Relaxed structures: F-43m ZnSe(100) on Fm-3m LiH(100)

2 cells of ZnSe(100) on 4 of LiH(100), with [001] along [011]; the film is strained by +0.0% and +0.0% in the plane and +0.1% along its normal. The learned potential PET-MAD placed the film on the substrate, for up to three pairs of terminations. DFT then relaxed up to 6 Å on each side of the interface, with the rest of the substrate held and the rest of the film rigid, and the same atoms of each slab alone.

The interface (36 H, 36 Li, 14 Se and 14 Zn atoms), relaxed in r2SCAN+rVV10:
100
Lattice="5.6441 0 0 0 5.6441 0 0 0 50.4" pbc="T T F"
H 1.411 1.412 7.3
H 4.234 1.412 7.3
H 1.411 4.234 7.3
H 4.234 4.234 7.3
Li 2.821 2.821 7.363
Li 5.643 2.821 7.363
Li 2.821 5.643 7.363
Li 5.643 5.643 7.363
H 0.001 0.001 9.287
H 2.823 0.001 9.287
Li 1.409 1.412 9.283
Li 4.231 1.412 9.283
H 0.001 2.823 9.287
H 2.823 2.823 9.287
Li 1.409 4.234 9.283
Li 4.231 4.234 9.283
Li 0 0 11.265
Li 2.822 0 11.265
H 1.411 1.411 11.265
H 4.233 1.411 11.265
Li 0 2.822 11.265
Li 2.822 2.822 11.265
H 1.411 4.233 11.265
H 4.233 4.233 11.265
H 0 0 13.26
H 2.822 0 13.26
Li 1.411 1.411 13.26
Li 4.233 1.411 13.26
H 0 2.822 13.26
H 2.822 2.822 13.26
Li 1.411 4.233 13.26
Li 4.233 4.233 13.26
Li 0 0 15.256
Li 2.822 0 15.256
H 1.411 1.411 15.256
H 4.233 1.411 15.256
Li 0 2.822 15.256
Li 2.822 2.822 15.256
H 1.411 4.233 15.256
H 4.233 4.233 15.256
H 0 0 17.251
H 2.822 0 17.251
Li 1.411 1.411 17.251
Li 4.233 1.411 17.251
H 0 2.822 17.251
H 2.822 2.822 17.251
Li 1.411 4.233 17.251
Li 4.233 4.233 17.251
Li 0.003 0.003 19.228
Li 2.821 0.002 19.237
H 1.412 1.411 19.227
H 4.234 1.411 19.227
Li 0.002 2.82 19.237
Li 2.82 2.82 19.227
H 1.412 4.233 19.227
H 4.234 4.233 19.224
Li 4.234 4.233 21.141
Li 1.412 1.412 21.197
Li 4.234 1.411 21.247
H 2.841 2.84 21.221
H 5.625 2.843 21.214
Li 1.412 4.233 21.247
H 2.843 5.624 21.214
H 5.627 5.626 21.22
H 1.413 1.412 23.062
Li 0.081 0.081 23.157
H 4.235 1.411 23.164
Li 2.744 2.743 23.158
H 1.412 4.234 23.164
Li 2.744 0.079 23.355
Li 0.08 2.744 23.356
H 4.233 4.232 23.54
Zn 4.235 4.235 25.269
Se 2.691 0.139 26.041
Se 0.139 2.691 26.041
Zn 4.237 1.415 27.474
Zn 1.415 4.237 27.474
Se 2.833 2.832 28.881
Se 5.642 5.641 28.882
Zn 1.415 1.415 30.283
Zn 4.237 4.237 30.296
Se 2.826 0.004 31.695
Se 0.004 2.826 31.695
Zn 4.237 1.415 33.108
Zn 1.415 4.237 33.108
Se 0.004 0.004 34.521
Se 2.826 2.826 34.521
Zn 1.415 1.415 35.934
Zn 4.237 4.237 35.934
Se 2.826 0.004 37.346
Se 0.004 2.826 37.346
Zn 4.237 1.415 38.759
Zn 1.415 4.237 38.759
Se 2.816 2.833 40.172
Se 0.01 5.637 40.17
Zn 1.411 1.414 41.598
Zn 4.233 4.237 41.599
Se 2.996 0.177 43.062
Se 5.475 2.655 43.06
Zn 1.408 4.244 43.179

The strained slab of F-43m ZnSe(100) alone (14 Se and 14 Zn atoms), relaxed in r2SCAN+rVV10:
28
Lattice="5.6441 0 0 0 5.6441 0 0 0 30.72" pbc="T T F"
Zn 4.234 4.242 6.704
Se 2.653 0.181 6.823
Se 0.172 2.659 6.823
Zn 4.237 1.417 8.286
Zn 1.415 4.239 8.284
Se 2.837 2.84 9.717
Se 5.636 5.638 9.717
Zn 1.415 1.416 11.114
Zn 4.237 4.238 11.134
Se 2.823 0.003 12.533
Se 0.001 2.825 12.533
Zn 4.234 1.414 13.946
Zn 1.412 4.236 13.946
Se 0.001 0.003 15.358
Se 2.823 2.825 15.358
Zn 1.412 1.414 16.771
Zn 4.234 4.236 16.771
Se 2.823 0.003 18.184
Se 0.001 2.825 18.184
Zn 4.234 1.414 19.596
Zn 1.412 4.236 19.596
Se 2.813 2.832 21.009
Se 0.007 5.636 21.008
Zn 1.408 1.413 22.435
Zn 4.23 4.236 22.437
Se 2.993 0.176 23.9
Se 5.472 2.654 23.898
Zn 1.405 4.243 24.016

The interface (36 H, 36 Li, 14 Se and 14 Zn atoms), relaxed in r2SCAN+rVV10:
100
Lattice="5.6441 0 0 0 5.6441 0 0 0 51.84" pbc="T T F"
H 1.411 1.412 6.556
H 4.234 1.412 6.556
Li 2.821 2.821 6.619
Li 5.643 2.821 6.619
H 1.411 4.234 6.556
H 4.234 4.234 6.556
Li 2.821 5.643 6.619
Li 5.643 5.643 6.619
H 0.001 0.001 8.543
H 2.823 0.001 8.543
Li 1.409 1.412 8.539
Li 4.231 1.412 8.539
H 0.001 2.823 8.543
H 2.823 2.823 8.543
Li 1.409 4.234 8.539
Li 4.231 4.234 8.539
Li 0 0 10.521
Li 2.822 0 10.521
H 1.411 1.411 10.521
H 4.233 1.411 10.521
Li 0 2.822 10.521
Li 2.822 2.822 10.521
H 1.411 4.233 10.521
H 4.233 4.233 10.521
H 0 0 12.517
H 2.822 0 12.517
Li 1.411 1.411 12.517
Li 4.233 1.411 12.517
H 0 2.822 12.517
H 2.822 2.822 12.517
Li 1.411 4.233 12.517
Li 4.233 4.233 12.517
Li 0 0 14.512
Li 2.822 0 14.512
H 1.411 1.411 14.512
H 4.233 1.411 14.512
Li 0 2.822 14.512
Li 2.822 2.822 14.512
H 1.411 4.233 14.512
H 4.233 4.233 14.512
H 0 0 16.508
H 2.822 0 16.508
Li 1.411 1.411 16.508
Li 4.233 1.411 16.508
H 0 2.822 16.508
H 2.822 2.822 16.508
Li 1.411 4.233 16.508
Li 4.233 4.233 16.508
H 1.414 1.409 18.486
H 4.236 1.409 18.488
Li 0.002 2.821 18.489
Li 2.825 2.821 18.488
H 1.414 4.232 18.487
H 4.236 4.232 18.487
Li 0.002 5.643 18.488
Li 2.826 5.642 18.488
Li 1.42 1.404 20.467
Li 4.237 1.404 20.471
H 2.834 2.819 20.463
H 5.642 2.819 20.462
Li 1.418 4.233 20.469
Li 4.238 4.232 20.471
H 0.001 5.641 20.465
H 2.834 5.639 20.467
Li 0.015 0.001 22.422
H 1.422 1.419 22.396
Li 0.009 2.818 22.397
Li 2.825 2.818 22.409
H 1.406 4.215 22.426
Li 2.839 5.625 22.446
H 4.245 1.411 22.499
H 4.247 4.223 22.476
Se 1.848 0.138 25.154
Zn 3.06 1.043 26.877
Zn 0.966 4.562 26.882
Se 2.014 2.825 28.204
Se 4.815 5.631 28.185
Zn 0.555 1.435 29.599
Zn 3.422 4.231 29.628
Se 1.987 0.016 31.007
Se 4.819 2.828 31.03
Zn 3.404 1.421 32.424
Zn 0.582 4.243 32.424
Se 4.815 0.01 33.837
Se 1.993 2.832 33.837
Zn 0.582 1.421 35.249
Zn 3.404 4.243 35.249
Se 1.993 0.01 36.662
Se 4.815 2.832 36.662
Zn 3.404 1.421 38.075
Zn 0.582 4.243 38.075
Se 4.815 0.01 39.487
Se 1.993 2.832 39.487
Zn 0.595 1.437 40.894
Zn 3.388 4.23 40.895
Se 1.992 0.012 42.324
Se 4.815 2.834 42.324
Zn 3.752 1.078 43.645
Zn 0.235 4.595 43.644
Se 4.806 0.003 45.369

The strained slab of F-43m ZnSe(100) alone (14 Se and 14 Zn atoms), relaxed in r2SCAN+rVV10:
28
Lattice="5.6441 0 0 0 5.6441 0 0 0 33.6" pbc="T T F"
Se 2.019 0.007 6.682
Zn 3.076 1.069 8.411
Zn 0.955 4.591 8.408
Se 4.837 0.004 9.731
Se 2.011 2.827 9.729
Zn 0.584 1.434 11.16
Zn 3.446 4.215 11.157
Se 2.015 0.002 12.552
Se 4.835 2.824 12.58
Zn 3.425 1.413 13.974
Zn 0.603 4.235 13.974
Se 4.836 0.002 15.386
Se 2.014 2.824 15.386
Zn 0.603 1.413 16.799
Zn 3.425 4.235 16.799
Se 2.014 0.002 18.212
Se 4.836 2.824 18.212
Zn 3.425 1.413 19.624
Zn 0.603 4.235 19.624
Se 4.836 0.002 21.037
Se 2.014 2.824 21.037
Zn 0.615 1.429 22.443
Zn 3.409 4.222 22.444
Se 2.013 0.004 23.873
Se 4.836 2.826 23.874
Zn 3.772 1.07 25.194
Zn 0.256 4.587 25.194
Se 4.826 5.64 26.918
